Relaxed structures from a DFT study of interstitial N next to interstitial N in AlN (P63mc)

They can include metastable forms and reference structures, such as a clean host or a free molecule. Learned potentials proposed many of the starting structures, and made any amorphous part.

A periodic cell (Al150N152, charge +2), relaxed in DD-r2SCAN (23.6% exact exchange):
302
Lattice="15.468 0 0 -7.734 13.3956 0 0 0 14.8518" pbc="T T T"
N 4.737 4.23 1.814
N 6.439 7.177 1.815
N 6.218 1.683 1.865
N 0.002 1.785 1.888
N 3.088 1.773 1.892
N 9.284 1.78 1.888
N 12.38 1.782 1.888
N -1.541 4.467 1.892
N 1.563 4.484 1.902
N 7.707 4.48 1.904
N 10.834 4.465 1.888
N -3.091 7.157 1.875
N -0.078 7.172 1.875
N 9.385 7.168 1.865
N 2.829 7.296 1.939
N -4.64 9.836 1.884
N -1.57 9.836 1.887
N 4.631 9.799 1.902
N 7.742 9.833 1.892
N 1.484 9.876 1.875
N -6.191 12.504 1.888
N -3.105 12.495 1.884
N -0.01 12.493 1.875
N 3.094 12.495 1.892
N 6.189 12.5 1.888
Al 5.39 5.818 2.266
Al 1.542 0.886 2.473
Al 4.635 0.868 2.468
Al 7.761 0.85 2.474
Al 10.839 0.891 2.473
Al 13.924 0.891 2.473
Al 6.272 3.384 2.485
Al 3.107 3.55 2.465
Al -0.004 3.556 2.475
Al 9.303 3.558 2.475
Al 12.381 3.562 2.473
Al 1.332 6.22 2.516
Al 10.878 6.249 2.474
Al -1.594 6.251 2.471
Al 7.939 6.271 2.485
Al -3.106 8.938 2.47
Al 6.213 8.929 2.465
Al 9.299 8.946 2.468
Al -0.043 8.955 2.476
Al 3.013 9.131 2.516
Al -4.647 11.613 2.471
Al -1.56 11.615 2.47
Al 1.523 11.649 2.471
Al 4.652 11.62 2.475
Al 7.737 11.616 2.473
N 3.836 6.715 2.586
N 3.934 6.659 3.833
N 5.069 6.003 4.178
N 1.546 0.898 4.365
N 4.641 0.898 4.364
N 7.75 0.881 4.364
N 10.839 0.889 4.363
N 13.925 0.89 4.363
N 6.252 3.497 4.366
N 0.005 3.572 4.365
N 3.11 3.603 4.36
N 9.306 3.557 4.359
N 12.383 3.563 4.363
N -1.594 6.246 4.361
N 7.831 6.232 4.366
N 10.846 6.242 4.364
N 1.401 6.262 4.385
N -3.108 8.933 4.365
N -0.027 8.945 4.375
N 6.169 8.9 4.36
N 9.276 8.926 4.364
N 3.011 9.05 4.385
N -4.649 11.614 4.364
N -1.557 11.62 4.365
N 4.642 11.605 4.365
N 7.729 11.607 4.365
N 1.527 11.653 4.361
Al 3.088 1.781 4.948
Al 7.735 9.83 4.948
Al 6.211 1.731 4.974
Al -0.002 1.783 4.953
Al 9.296 1.773 4.953
Al 12.381 1.782 4.952
Al 4.71 4.303 4.992
Al 7.78 4.438 4.961
Al -1.552 4.46 4.953
Al 1.533 4.464 4.971
Al 10.846 4.458 4.953
Al -3.111 7.152 4.963
Al -0.122 7.166 4.982
Al 6.362 7.165 4.992
Al 9.34 7.15 4.974
Al -4.649 9.833 4.952
Al -1.58 9.842 4.957
Al 4.634 9.835 4.971
Al 1.467 9.917 4.982
Al -6.192 12.505 4.951
Al -3.107 12.504 4.952
Al -0.016 12.513 4.963
Al 3.095 12.508 4.953
Al 6.188 12.505 4.953
Al 2.708 7.367 5.056
N 0 1.788 6.841
N 3.094 1.795 6.837
N 9.284 1.781 6.841
N 12.377 1.784 6.841
N -1.544 4.468 6.843
N 4.65 4.462 6.84
N 7.74 4.461 6.846
N 10.833 4.464 6.841
N -3.097 7.148 6.849
N 6.194 7.137 6.84
N 3.075 7.154 6.832
N -4.648 9.826 6.84
N -1.558 9.829 6.845
N 7.726 9.818 6.837
N -6.192 12.505 6.839
N -3.1 12.506 6.84
N -0.005 12.502 6.849
N 3.092 12.498 6.843
N 6.185 12.501 6.841
N 6.189 1.78 6.854
N 1.55 4.471 6.852
N 9.286 7.144 6.854
N -0.013 7.154 6.86
N 1.531 9.829 6.86
N 4.636 9.817 6.852
Al 1.544 0.894 7.426
Al 4.635 0.891 7.432
Al 7.741 0.89 7.438
Al 10.833 0.891 7.429
Al 13.922 0.892 7.429
Al -0.005 3.568 7.433
Al 3.091 3.569 7.443
Al 6.204 3.562 7.448
Al 9.294 3.564 7.431
Al 12.378 3.568 7.429
Al -1.561 6.248 7.445
Al 7.75 6.241 7.448
Al 10.833 6.246 7.438
Al 4.641 6.251 7.426
Al -3.104 8.935 7.433
Al 6.188 8.934 7.443
Al 9.28 8.935 7.432
Al -4.646 11.612 7.427
Al -1.556 11.615 7.433
Al 1.542 11.623 7.445
Al 4.641 11.615 7.433
Al 7.732 11.611 7.426
Al 1.519 6.242 7.463
Al -0.021 8.942 7.45
Al 3.088 8.958 7.463
N 1.547 0.895 9.314
N 4.637 0.894 9.317
N 7.738 0.893 9.322
N 10.831 0.89 9.317
N 13.923 0.891 9.317
N 0.002 3.573 9.32
N 3.097 3.577 9.327
N 6.186 3.574 9.329
N 9.286 3.569 9.315
N 12.378 3.57 9.317
N -1.547 6.25 9.327
N 10.829 6.247 9.322
N 1.548 6.256 9.337
N 4.634 6.254 9.314
N 7.732 6.25 9.329
N -3.098 8.932 9.319
N -0.005 8.933 9.331
N 3.09 8.926 9.337
N 6.184 8.924 9.327
N 9.278 8.932 9.317
N -4.644 11.611 9.314
N -1.551 11.612 9.319
N 1.547 11.61 9.327
N 4.64 11.606 9.32
N 7.732 11.607 9.314
Al 0 1.784 9.903
Al 3.092 1.782 9.903
Al 6.187 1.778 9.901
Al 9.287 1.783 9.903
Al 12.377 1.784 9.903
Al -1.547 4.461 9.907
Al 1.543 4.462 9.912
Al 4.641 4.467 9.916
Al 7.744 4.459 9.903
Al 10.833 4.46 9.903
Al -3.095 7.147 9.904
Al -0.008 7.148 9.915
Al 3.095 7.143 9.929
Al 6.185 7.141 9.916
Al 9.287 7.148 9.901
Al -4.643 9.827 9.902
Al -1.556 9.828 9.907
Al 1.539 9.828 9.915
Al 4.641 9.828 9.912
Al 7.736 9.826 9.903
Al -6.189 12.503 9.899
Al -3.099 12.502 9.902
Al -0.004 12.502 9.904
Al 3.096 12.504 9.907
Al 6.188 12.503 9.903
N 0.001 1.786 11.793
N 3.092 1.785 11.79
N 6.188 1.776 11.786
N 9.287 1.783 11.792
N 12.377 1.784 11.793
N -1.545 4.463 11.795
N 1.545 4.467 11.8
N 4.644 4.469 11.818
N 7.745 4.458 11.785
N 10.832 4.461 11.792
N -3.091 7.147 11.79
N -0.001 7.146 11.802
N 3.101 7.139 11.83
N 6.185 7.139 11.818
N 9.289 7.147 11.786
N -4.642 9.826 11.789
N -1.551 9.826 11.793
N 1.545 9.823 11.802
N 4.637 9.824 11.8
N 7.734 9.824 11.79
N -6.189 12.503 11.788
N -3.097 12.502 11.789
N -0.002 12.498 11.79
N 3.096 12.501 11.795
N 6.187 12.501 11.793
Al 1.545 0.89 12.374
Al 4.638 0.889 12.37
Al 7.741 0.887 12.365
Al 10.833 0.892 12.376
Al 13.923 0.892 12.375
Al -0.003 3.568 12.379
Al 3.085 3.563 12.369
Al 6.206 3.557 12.355
Al 9.291 3.565 12.375
Al 12.378 3.568 12.376
Al -1.553 6.248 12.371
Al 1.536 6.248 12.379
Al 4.647 6.247 12.408
Al 7.756 6.242 12.355
Al 10.835 6.248 12.365
Al -3.098 8.933 12.372
Al -0.009 8.935 12.375
Al 3.09 8.941 12.379
Al 6.19 8.942 12.369
Al 9.283 8.933 12.37
Al -4.643 11.611 12.372
Al -1.551 11.611 12.372
Al 1.546 11.615 12.371
Al 4.642 11.614 12.379
Al 7.735 11.612 12.374
N 6.218 3.547 14.239
N 7.771 6.237 14.239
N 1.544 0.891 14.265
N 4.638 0.891 14.262
N 7.748 0.883 14.252
N 10.834 0.89 14.268
N 13.924 0.891 14.266
N 0.002 3.573 14.274
N 3.079 3.562 14.261
N 9.29 3.566 14.273
N 12.38 3.567 14.268
N -1.552 6.246 14.259
N 10.842 6.243 14.252
N 1.536 6.256 14.282
N -3.099 8.932 14.262
N -0.011 8.936 14.266
N 3.084 8.937 14.282
N 6.189 8.947 14.261
N 9.28 8.933 14.262
N -4.645 11.611 14.262
N -1.551 11.612 14.262
N 1.548 11.616 14.259
N 4.64 11.606 14.274
N 7.734 11.612 14.265
N 4.652 6.244 14.366
Al 0 1.782 14.846
Al 3.088 1.77 14.848
Al 6.201 1.754 14.825
Al 9.287 1.777 14.843
Al 12.379 1.783 14.848
Al 4.653 4.385 14.788
Al -1.548 4.464 14.847
Al 1.543 4.463 14.848
Al 7.747 4.457 14.826
Al 10.838 4.463 14.843
Al -3.093 7.148 14.837
Al 9.315 7.148 14.825
Al -0.03 7.155 14.835
Al 3.067 7.159 14.8
Al 6.262 7.172 14.788
Al -4.641 9.829 14.845
Al -1.561 9.831 14.847
Al 1.522 9.843 14.835
Al 4.64 9.827 14.848
Al 7.744 9.835 14.848
Al -6.188 12.503 14.848
Al -3.099 12.499 14.845
Al -0.004 12.5 14.837
Al 3.094 12.503 14.847
Al 6.19 12.504 14.847

A periodic cell (Al150N152, charge +1, net moment 1 μB), relaxed in DD-r2SCAN (23.6% exact exchange):
302
Lattice="15.468 0 0 -7.734 13.3956 0 0 0 14.8518" pbc="T T T"
Al 0.009 1.776 0.004
Al 3.095 1.776 -0.001
Al 9.193 1.924 0.032
Al 1.549 4.445 0
Al 4.638 4.446 -0.001
Al -1.529 4.497 0
Al 7.712 4.501 -0.001
Al 10.825 4.505 0.001
Al -0.024 7.09 0
Al 3.094 7.101 -0.001
Al 6.202 7.105 -0.001
Al 1.441 9.637 0.002
Al 4.725 9.673 0.004
Al -6.189 12.499 -0.001
N 10.583 0.071 0.139
Al 12.481 1.93 0.052
N 3.17 13.328 1.429
N 3.088 11.971 1.724
N 0.002 1.78 1.894
N 3.097 1.776 1.889
N 6.196 1.779 1.889
N 9.228 1.936 1.915
N 12.463 1.961 1.93
N 1.551 4.448 1.89
N 4.639 4.447 1.889
N -1.51 4.516 1.89
N 7.705 4.508 1.89
N 10.83 4.509 1.903
N 0 7.121 1.89
N 3.094 7.103 1.886
N 6.189 7.12 1.889
N -3.088 7.162 1.892
N 9.274 7.162 1.891
N 1.512 9.713 1.888
N 4.675 9.712 1.89
N -4.641 9.833 1.889
N -1.541 9.824 1.888
N 7.728 9.824 1.89
N -6.192 12.503 1.89
N -3.088 12.503 1.889
N 0.038 12.5 1.879
N 6.153 12.5 1.89
Al 1.55 0.891 2.477
Al 4.645 0.892 2.474
Al 7.751 0.906 2.482
Al 13.919 0.909 2.491
Al 0.004 3.572 2.478
Al 3.095 3.559 2.476
Al 6.187 3.569 2.476
Al 9.245 3.688 2.502
Al 12.42 3.704 2.511
Al 1.543 6.227 2.477
Al 4.645 6.228 2.477
Al -1.543 6.275 2.489
Al 7.732 6.27 2.487
Al 10.827 6.294 2.482
Al -3.097 8.946 2.475
Al -0.032 8.881 2.495
Al 3.093 8.873 2.479
Al 6.219 8.88 2.495
Al 9.283 8.945 2.476
Al 1.461 11.47 2.498
Al 4.721 11.467 2.495
Al -4.64 11.615 2.474
Al -1.544 11.614 2.465
Al 7.733 11.612 2.471
Al 10.849 1.327 2.573
N 1.546 0.893 4.367
N 4.645 0.894 4.364
N 7.745 0.894 4.371
N 10.834 0.924 4.367
N 13.916 0.894 4.378
N -0.004 3.571 4.37
N 3.094 3.566 4.366
N 6.193 3.571 4.367
N 9.283 3.597 4.387
N 12.375 3.602 4.393
N 1.545 6.243 4.367
N 4.643 6.243 4.367
N -1.549 6.26 4.376
N 7.736 6.259 4.375
N 10.827 6.271 4.372
N -3.094 8.94 4.365
N -0.004 8.924 4.378
N 3.094 8.919 4.368
N 6.191 8.924 4.379
N 9.28 8.94 4.366
N -4.64 11.615 4.364
N -1.538 11.614 4.358
N 1.548 11.598 4.362
N 4.639 11.598 4.36
N 7.727 11.613 4.363
Al -3.091 12.504 4.947
Al 3.094 12.506 4.937
Al 0.004 1.786 4.956
Al 3.096 1.782 4.952
Al 6.188 1.786 4.952
Al 9.265 1.809 4.978
Al 12.397 1.811 4.983
Al -1.536 4.479 4.972
Al 1.549 4.457 4.953
Al 4.641 4.457 4.952
Al 7.726 4.477 4.967
Al 10.827 4.493 4.975
Al 0.003 7.138 4.962
Al 3.094 7.129 4.952
Al 6.185 7.138 4.962
Al -3.093 7.158 4.958
Al 9.28 7.158 4.958
Al -4.641 9.831 4.951
Al -1.549 9.828 4.952
Al 1.548 9.807 4.964
Al 4.639 9.808 4.964
Al 7.736 9.827 4.955
Al -6.188 12.504 4.95
Al 0.001 12.504 4.957
Al 6.186 12.503 4.959
N -0.002 1.784 6.844
N 3.094 1.781 6.842
N 6.19 1.784 6.841
N 1.547 4.458 6.842
N 4.64 4.459 6.841
N -3.094 7.15 6.845
N 0.002 7.14 6.845
N 3.094 7.135 6.837
N 6.184 7.141 6.846
N 9.279 7.15 6.845
N -4.641 9.827 6.84
N -1.548 9.826 6.838
N 1.548 9.823 6.849
N 4.638 9.825 6.848
N 7.733 9.826 6.842
N -6.19 12.502 6.84
N -3.092 12.502 6.837
N 0.006 12.502 6.846
N 3.093 12.509 6.831
N 6.179 12.502 6.848
N 9.284 1.791 6.856
N 12.373 1.791 6.86
N -1.544 4.467 6.854
N 7.731 4.467 6.851
N 10.827 4.475 6.857
Al 1.547 0.891 7.428
Al 4.641 0.891 7.425
Al 7.732 0.894 7.431
Al 10.828 0.893 7.443
Al 13.923 0.894 7.434
Al 0.003 3.569 7.432
Al 3.094 3.566 7.427
Al 6.185 3.569 7.429
Al 9.28 3.581 7.437
Al 12.374 3.582 7.438
Al 1.548 6.243 7.426
Al 4.639 6.243 7.426
Al -1.549 6.255 7.43
Al 7.735 6.254 7.43
Al 10.827 6.262 7.434
Al -3.096 8.936 7.427
Al -0.006 8.927 7.421
Al 3.094 8.918 7.421
Al 6.191 8.928 7.424
Al 9.281 8.936 7.427
Al -4.641 11.612 7.424
Al -1.549 11.609 7.424
Al 1.551 11.61 7.433
Al 4.634 11.611 7.435
Al 7.733 11.61 7.427
N 1.544 0.89 9.318
N 4.641 0.89 9.316
N 7.735 0.894 9.318
N 10.826 0.885 9.34
N 13.918 0.893 9.322
N -0.001 3.566 9.319
N 3.093 3.565 9.316
N 6.186 3.567 9.317
N 9.281 3.574 9.323
N 12.372 3.574 9.324
N -1.552 6.249 9.315
N 1.546 6.241 9.314
N 4.639 6.241 9.314
N 7.736 6.251 9.315
N 10.826 6.257 9.32
N -3.097 8.933 9.315
N -0.01 8.921 9.305
N 3.094 8.912 9.302
N 6.191 8.925 9.31
N 9.28 8.933 9.316
N -4.642 11.611 9.314
N -1.549 11.608 9.311
N 1.551 11.606 9.334
N 4.63 11.608 9.337
N 7.731 11.609 9.315
Al 0 1.783 9.906
Al 3.093 1.78 9.9
Al 6.184 1.784 9.902
Al 9.275 1.792 9.903
Al 12.377 1.792 9.904
Al -1.544 4.465 9.898
Al 1.547 4.456 9.901
Al 4.639 4.457 9.9
Al 7.729 4.466 9.897
Al 10.826 4.473 9.902
Al -3.095 7.148 9.899
Al -0.002 7.134 9.89
Al 3.093 7.129 9.897
Al 6.186 7.136 9.891
Al 9.279 7.148 9.9
Al -4.642 9.826 9.899
Al -1.55 9.822 9.895
Al 1.544 9.796 9.872
Al 4.638 9.802 9.881
Al 7.734 9.823 9.896
Al -6.188 12.5 9.9
Al -3.096 12.5 9.899
Al -0.01 12.504 9.89
Al 3.089 12.501 9.934
Al 6.191 12.504 9.897
N 1.541 9.769 11.747
N -0.006 1.779 11.799
N 3.092 1.778 11.791
N 6.189 1.781 11.794
N 9.278 1.799 11.796
N 12.375 1.798 11.798
N -1.542 4.464 11.784
N 1.546 4.451 11.792
N 4.639 4.452 11.791
N 7.725 4.468 11.783
N 10.826 4.476 11.792
N -3.095 7.148 11.788
N -0.002 7.121 11.775
N 3.093 7.122 11.791
N 6.185 7.128 11.778
N 9.278 7.149 11.789
N -4.643 9.826 11.788
N -1.548 9.822 11.786
N 4.639 9.786 11.764
N 7.731 9.824 11.787
N -6.19 12.499 11.792
N -3.097 12.499 11.79
N -0.016 12.505 11.778
N 6.191 12.506 11.788
N 3.082 12.497 11.88
Al 1.486 11.544 12.309
Al 4.679 11.563 12.326
Al 1.546 0.888 12.374
Al 4.64 0.888 12.373
Al 7.735 0.893 12.371
Al 10.827 0.934 12.364
Al 13.915 0.894 12.381
Al -0.002 3.567 12.375
Al 3.093 3.561 12.373
Al 6.187 3.568 12.374
Al 9.273 3.598 12.37
Al 12.378 3.597 12.369
Al -1.552 6.248 12.365
Al 1.541 6.234 12.369
Al 4.643 6.235 12.369
Al 7.734 6.252 12.366
Al 10.826 6.263 12.375
Al -3.098 8.932 12.372
Al -0.018 8.898 12.353
Al 3.09 8.904 12.354
Al 6.198 8.906 12.355
Al 9.281 8.933 12.372
Al -4.643 11.609 12.375
Al -1.557 11.605 12.377
Al 7.737 11.606 12.377
N -0.074 8.835 14.241
N 6.241 8.862 14.244
N 1.376 11.347 14.161
N 4.748 11.426 14.196
N 1.546 0.887 14.266
N 4.643 0.888 14.265
N 7.757 0.89 14.268
N 13.901 0.887 14.284
N 10.849 1.247 14.298
N -0.006 3.563 14.271
N 3.093 3.559 14.265
N 6.191 3.564 14.268
N 12.392 3.649 14.257
N 9.256 3.656 14.257
N -1.563 6.249 14.253
N 1.541 6.231 14.265
N 4.645 6.233 14.264
N 7.741 6.259 14.254
N 10.825 6.278 14.266
N -3.106 8.937 14.262
N 3.091 8.913 14.272
N 9.286 8.938 14.263
N -4.643 11.613 14.266
N -1.553 11.608 14.27
N 7.731 11.608 14.271
Al 3.045 11.737 14.674
Al 6.185 1.775 14.849
Al -3.095 7.156 14.847
Al 9.278 7.157 14.848
Al -4.643 9.83 14.848
Al -1.561 9.814 14.842
Al 7.744 9.816 14.846
Al -3.095 12.5 14.849
Al 0.024 12.476 14.832
Al 6.17 12.481 14.847

A periodic cell (Al150N152), relaxed in DD-r2SCAN (23.6% exact exchange):
302
Lattice="15.468 0 0 -7.734 13.3956 0 0 0 14.8518" pbc="T T T"
Al 0.001 1.778 0.002
Al 3.094 1.779 -0.001
Al 4.642 4.454 0.001
Al 7.735 4.465 0.005
Al 10.82 4.465 0.01
Al 9.279 7.147 0
Al 9.27 1.767 0.087
N 9.723 0.074 0.811
N 3.152 11.952 1.785
N 2.666 13.239 1.817
N -0.013 1.781 1.896
N 3.089 1.782 1.891
N 6.183 1.787 1.895
N 12.377 1.863 1.903
N -1.53 4.484 1.886
N 1.546 4.45 1.889
N 4.635 4.456 1.893
N 7.688 4.546 1.895
N 10.832 4.519 1.914
N -0.01 7.109 1.885
N 3.092 7.113 1.885
N 6.179 7.143 1.885
N -3.088 7.16 1.89
N 9.277 7.166 1.896
N 1.501 9.701 1.868
N 4.671 9.745 1.882
N -4.642 9.832 1.889
N -1.551 9.815 1.887
N 7.732 9.829 1.891
N -6.188 12.506 1.887
N -3.098 12.504 1.889
N -0.003 12.475 1.911
N 6.178 12.504 1.887
N 9.184 2.055 2.034
Al 1.542 0.894 2.473
Al 4.64 0.894 2.472
Al 7.743 0.926 2.502
Al 13.9 0.902 2.483
Al 0.001 3.57 2.474
Al 3.093 3.565 2.474
Al 6.188 3.579 2.476
Al 12.4 3.653 2.48
Al 9.226 3.763 2.546
Al 1.543 6.234 2.47
Al 4.642 6.239 2.471
Al -1.551 6.256 2.477
Al 7.717 6.297 2.484
Al 10.832 6.297 2.484
Al -3.098 8.941 2.472
Al -0.036 8.875 2.473
Al 3.094 8.893 2.461
Al 6.205 8.902 2.477
Al 9.282 8.948 2.476
Al 1.463 11.432 2.496
Al 4.75 11.489 2.518
Al -4.641 11.617 2.471
Al -1.561 11.604 2.466
Al 7.742 11.617 2.469
Al 10.777 1.382 2.686
N 1.544 0.896 4.364
N 4.639 0.897 4.365
N 7.734 0.902 4.394
N 13.912 0.904 4.376
N -0.004 3.575 4.366
N 3.092 3.572 4.366
N 6.191 3.581 4.372
N 9.275 3.643 4.433
N 12.371 3.593 4.376
N 1.544 6.248 4.362
N -1.552 6.258 4.368
N 4.642 6.252 4.365
N 7.729 6.278 4.376
N 10.829 6.279 4.376
N -3.096 8.94 4.364
N -0.005 8.925 4.366
N 3.094 8.928 4.359
N 6.188 8.936 4.369
N 9.28 8.945 4.368
N -4.642 11.616 4.363
N -1.548 11.611 4.363
N 1.551 11.602 4.361
N 4.652 11.614 4.383
N 7.732 11.619 4.362
N 10.828 0.963 4.465
Al 3.092 1.787 4.949
Al 1.547 4.463 4.95
Al 3.092 7.138 4.943
Al -1.549 9.827 4.947
Al -6.186 12.507 4.949
Al -3.094 12.507 4.947
Al -0.003 12.507 4.947
Al 3.094 12.52 4.944
Al 0.003 1.791 4.951
Al 6.178 1.794 4.956
Al 9.242 1.841 5.002
Al 12.403 1.821 5.011
Al -1.541 4.478 4.96
Al 4.637 4.466 4.951
Al 7.713 4.501 4.984
Al 10.834 4.504 4.983
Al 0 7.14 4.952
Al -3.092 7.16 4.958
Al 6.18 7.153 4.959
Al 9.278 7.163 4.961
Al -4.64 9.833 4.951
Al 1.547 9.809 4.956
Al 4.638 9.817 4.958
Al 7.734 9.832 4.951
Al 6.195 12.514 4.964
N 0.003 1.789 6.84
N 3.092 1.786 6.84
N 6.18 1.792 6.844
N -1.544 4.47 6.846
N 1.546 4.463 6.84
N 4.637 4.465 6.841
N 0 7.14 6.838
N 3.092 7.139 6.832
N 6.183 7.148 6.846
N -3.092 7.151 6.847
N -4.641 9.828 6.841
N -1.549 9.825 6.834
N 1.546 9.82 6.839
N 4.639 9.824 6.841
N 7.734 9.828 6.84
N -6.187 12.505 6.839
N -3.095 12.505 6.836
N 0 12.504 6.837
N 3.092 12.509 6.834
N 6.19 12.508 6.847
N 9.27 1.806 6.873
N 12.385 1.802 6.878
N 7.722 4.481 6.864
N 10.834 4.481 6.865
N 9.279 7.152 6.85
Al 1.548 0.894 7.427
Al 4.637 0.894 7.426
Al 7.724 0.896 7.426
Al 10.824 0.902 7.426
Al 13.932 0.897 7.437
Al 0.001 3.573 7.429
Al 3.093 3.571 7.426
Al 6.181 3.576 7.436
Al 9.277 3.595 7.44
Al 12.378 3.59 7.448
Al 1.547 6.247 7.422
Al 4.638 6.249 7.426
Al -1.548 6.255 7.43
Al 7.73 6.263 7.44
Al 10.828 6.265 7.441
Al -3.094 8.936 7.428
Al -0.007 8.926 7.415
Al 3.095 8.921 7.415
Al 6.189 8.933 7.425
Al 9.281 8.938 7.43
Al -4.64 11.613 7.426
Al -1.55 11.61 7.418
Al 1.545 11.609 7.417
Al 4.64 11.612 7.42
Al 7.738 11.611 7.427
N 1.547 0.891 9.316
N 4.638 0.89 9.314
N 7.727 0.893 9.307
N 10.827 0.889 9.315
N 13.928 0.891 9.316
N -0.001 3.569 9.318
N 3.093 3.568 9.316
N 6.186 3.572 9.321
N 9.28 3.581 9.322
N 12.373 3.58 9.327
N -1.551 6.247 9.317
N 1.546 6.244 9.311
N 4.641 6.245 9.314
N 7.735 6.253 9.326
N 10.826 6.256 9.327
N -3.096 8.93 9.317
N -0.011 8.918 9.298
N 3.098 8.914 9.294
N 6.193 8.925 9.311
N 9.282 8.932 9.318
N -4.64 11.61 9.316
N -1.553 11.605 9.303
N 1.543 11.599 9.305
N 4.643 11.603 9.308
N 7.738 11.607 9.313
Al 0.003 1.784 9.906
Al 3.094 1.782 9.902
Al 6.183 1.785 9.901
Al 9.273 1.789 9.887
Al 12.38 1.789 9.887
Al -1.546 4.464 9.909
Al 1.547 4.459 9.901
Al 4.64 4.46 9.904
Al 7.733 4.465 9.911
Al 10.824 4.468 9.913
Al -3.094 7.145 9.906
Al -0.002 7.136 9.895
Al 3.093 7.133 9.896
Al 6.186 7.14 9.902
Al 9.28 7.147 9.908
Al -4.64 9.825 9.903
Al -1.548 9.822 9.896
Al 1.544 9.797 9.862
Al 4.64 9.809 9.88
Al 7.735 9.822 9.9
Al -6.185 12.501 9.903
Al -3.092 12.5 9.901
Al -0.01 12.503 9.879
Al 3.092 12.493 9.882
Al 6.193 12.501 9.89
N 1.543 9.765 11.73
N 0.001 1.78 11.795
N 3.093 1.779 11.791
N 6.183 1.784 11.784
N 9.276 1.783 11.767
N 12.387 1.788 11.765
N -1.548 4.457 11.796
N 1.546 4.453 11.79
N 4.641 4.455 11.793
N 7.737 4.458 11.8
N 10.824 4.461 11.802
N -3.096 7.142 11.794
N -0.004 7.123 11.781
N 3.095 7.122 11.784
N 6.188 7.132 11.789
N 9.281 7.144 11.796
N -4.64 9.822 11.792
N -1.546 9.82 11.785
N 4.642 9.794 11.763
N 7.734 9.82 11.789
N -6.185 12.499 11.793
N -3.091 12.498 11.791
N -0.012 12.502 11.757
N 3.09 12.473 11.772
N 6.196 12.501 11.775
Al 10.83 0.89 12.31
Al 1.513 11.55 12.276
Al 4.661 11.58 12.318
Al 1.548 0.889 12.378
Al 4.643 0.889 12.376
Al 7.734 0.891 12.368
Al 13.918 0.889 12.372
Al -0.001 3.564 12.377
Al 3.095 3.564 12.376
Al 6.19 3.564 12.381
Al 9.281 3.555 12.394
Al 12.37 3.566 12.377
Al -1.552 6.243 12.374
Al 1.544 6.238 12.371
Al 4.643 6.239 12.374
Al 7.737 6.244 12.377
Al 10.825 6.248 12.382
Al -3.093 8.929 12.375
Al -0.006 8.907 12.358
Al 3.092 8.909 12.356
Al 6.19 8.917 12.367
Al 9.282 8.929 12.377
Al -4.637 11.608 12.377
Al -1.541 11.608 12.38
Al 7.737 11.606 12.374
N 1.482 11.448 14.112
N 7.711 0.903 14.242
N 10.915 0.892 14.157
N -0.027 8.88 14.246
N 4.677 11.551 14.194
N 1.547 0.89 14.269
N 4.636 0.89 14.267
N 13.927 0.887 14.271
N -0.002 3.563 14.269
N 3.094 3.564 14.267
N 6.189 3.569 14.273
N 9.282 3.559 14.285
N 12.373 3.576 14.272
N -1.558 6.239 14.262
N 1.543 6.233 14.263
N 4.645 6.236 14.265
N 7.74 6.249 14.264
N 10.825 6.253 14.273
N -3.096 8.931 14.265
N 3.099 8.896 14.253
N 6.199 8.911 14.255
N 9.282 8.933 14.268
N -4.636 11.61 14.267
N -1.531 11.61 14.27
N 7.734 11.607 14.266
Al 3.047 12.328 14.602
Al 6.188 1.778 14.848
Al 12.382 1.789 14.84
Al -1.547 4.462 14.845
Al 1.547 4.451 14.85
Al -3.095 7.145 14.847
Al -0.011 7.114 14.845
Al 3.095 7.117 14.846
Al 6.191 7.131 14.845
Al 1.523 9.745 14.818
Al -4.639 9.826 14.848
Al -1.542 9.82 14.841
Al 4.649 9.786 14.839
Al 7.733 9.819 14.846
Al -6.185 12.5 14.847
Al -3.08 12.5 14.847
Al 0.068 12.499 14.834
Al 6.173 12.491 14.834
